Relaxed structures: In0.3125Ga0.6875Sb/In0.25Al0.75Sb on In0.125Al0.875Sb(001)

Each layer is strained to the substrate's lattice, and an alloy is one quasirandom cell.

A superlattice of the two layers (Al17Ga15In16Sb48), relaxed in r2SCAN:
96
Lattice="8.7823 0 0 0 8.7823 0 0 0 37.6976" pbc="T T T"
In 0.009 4.404 0.837
In 0.008 8.769 0.826
In 4.385 8.775 0.836
Ga 4.394 4.409 0.894
Sb 6.517 4.474 2.444
Sb 2.272 4.387 2.497
Sb 6.591 8.697 2.507
Sb 2.194 0.01 2.564
Ga 2.208 6.575 4.034
Ga 6.577 6.57 4.029
Ga 2.212 2.213 4.058
In 6.582 2.211 4.063
Sb 4.406 6.585 5.544
Sb 8.769 6.573 5.528
Sb 0.092 2.204 5.645
Sb 4.308 2.195 5.661
Ga 0 4.424 7.089
Ga 4.392 4.425 7.089
Ga 0 8.746 7.09
Ga 4.392 8.746 7.09
Sb 6.574 0 8.619
Sb 6.586 4.393 8.601
Sb 2.197 4.485 8.552
Sb 2.207 8.683 8.568
In 2.211 2.203 10.149
Ga 6.568 2.209 10.135
Ga 2.213 6.572 10.125
Ga 6.573 6.575 10.127
Sb 4.377 6.52 11.648
Sb 0.017 6.586 11.58
Sb 8.686 2.188 11.7
Sb 4.483 2.279 11.768
In 0.016 4.43 13.337
Ga 4.388 4.441 13.286
In 0.016 8.735 13.349
In 4.385 8.749 13.337
Sb 2.315 4.396 14.947
Sb 6.478 4.508 14.874
Sb 6.586 8.663 15.012
Sb 2.207 0.003 15.082
Ga 2.248 2.238 16.527
In 6.552 2.236 16.48
Ga 6.547 6.54 16.535
Ga 2.239 6.551 16.527
Sb 0.079 2.306 18.032
Sb 8.774 6.474 17.971
Sb 4.404 6.576 18.1
Sb 4.329 2.2 18.162
Al 8.768 4.404 19.634
Al 4.408 8.767 19.637
In 8.761 8.766 19.575
Al 4.405 4.401 19.652
Sb 2.189 4.414 21.104
Sb 6.591 4.381 21.209
Sb 2.264 8.762 21.157
Sb 6.517 0.011 21.263
In 2.201 2.211 22.803
Al 6.578 2.207 22.793
In 2.201 6.573 22.847
Al 6.578 6.576 22.751
Sb 4.476 2.202 24.426
Sb 8.694 2.195 24.413
Sb 4.509 6.579 24.407
Sb 8.664 6.587 24.394
Al 4.433 4.402 25.92
Al 8.734 4.402 25.918
Al 4.435 8.77 25.921
Al 8.736 8.771 25.918
Sb 2.199 4.474 27.366
Sb 2.193 8.698 27.378
Sb 6.586 0 27.498
Sb 6.576 4.391 27.487
In 2.208 2.201 29.003
Al 6.574 2.202 28.998
Al 2.206 6.579 28.996
Al 6.576 6.58 29.002
Sb 8.771 6.521 30.497
Sb 4.403 6.59 30.548
Sb 4.493 2.19 30.625
Sb 8.681 2.263 30.574
Al 4.438 4.407 32.097
Al 8.722 4.41 32.111
Al 4.444 8.765 32.114
In 8.719 8.764 32.178
Sb 2.194 4.378 33.505
Sb 2.304 0.013 33.642
Sb 6.572 4.413 33.719
Sb 6.46 8.768 33.853
In 2.237 6.539 35.247
In 2.237 2.245 35.296
Al 6.54 2.24 35.303
Al 6.54 6.547 35.335
Sb 8.699 2.201 36.836
Sb 8.728 6.582 36.814
Sb 4.47 2.316 36.977
Sb 4.437 6.474 36.955
